Relaxed structures from a DFT study of gaseous MoO(NH2)2; name: diamidooxomolybdenum

They can include metastable forms and fragments. An ion may have rearranged or come apart. Learned potentials proposed many of the starting structures.

The neutral form of MoO(NH2)2 (4 H, 1 Mo, 2 N and 1 O atoms, singlet), relaxed in ωB97X-D3(BJ):
8
pbc="F F F"
Mo 0.078 0.422 0.373
O 0.304 1.648 1.455
N 0.727 0.701 -1.419
H 0.687 0.082 -2.217
H 1.186 1.563 -1.684
N -0.812 -1.164 1.012
H -1.128 -1.242 1.97
H -1.041 -2.011 0.511

The cation of MoO(NH2)2 (4 H, 1 Mo, 2 N and 1 O atoms, charge +1, doublet), relaxed in ωB97X-D3(BJ):
8
pbc="F F F"
Mo 0.075 0.417 0.369
O 0.303 1.624 1.441
N 0.717 0.697 -1.38
H 0.664 0.046 -2.16
H 1.184 1.553 -1.674
N -0.799 -1.131 0.996
H -1.124 -1.242 1.954
H -1.021 -1.964 0.456

The anion of MoO(NH2)2 (4 H, 1 Mo, 2 N and 1 O atoms, charge -1, doublet), relaxed in ωB97X-D3(BJ):
8
pbc="F F F"
Mo 0.086 0.449 0.394
O 0.323 1.712 1.497
N 0.582 0.665 -1.551
H -0.081 0.968 -2.253
H 1.511 0.964 -1.813
N -0.706 -1.312 0.984
H -1.579 -1.339 1.495
H -0.137 -2.106 1.247
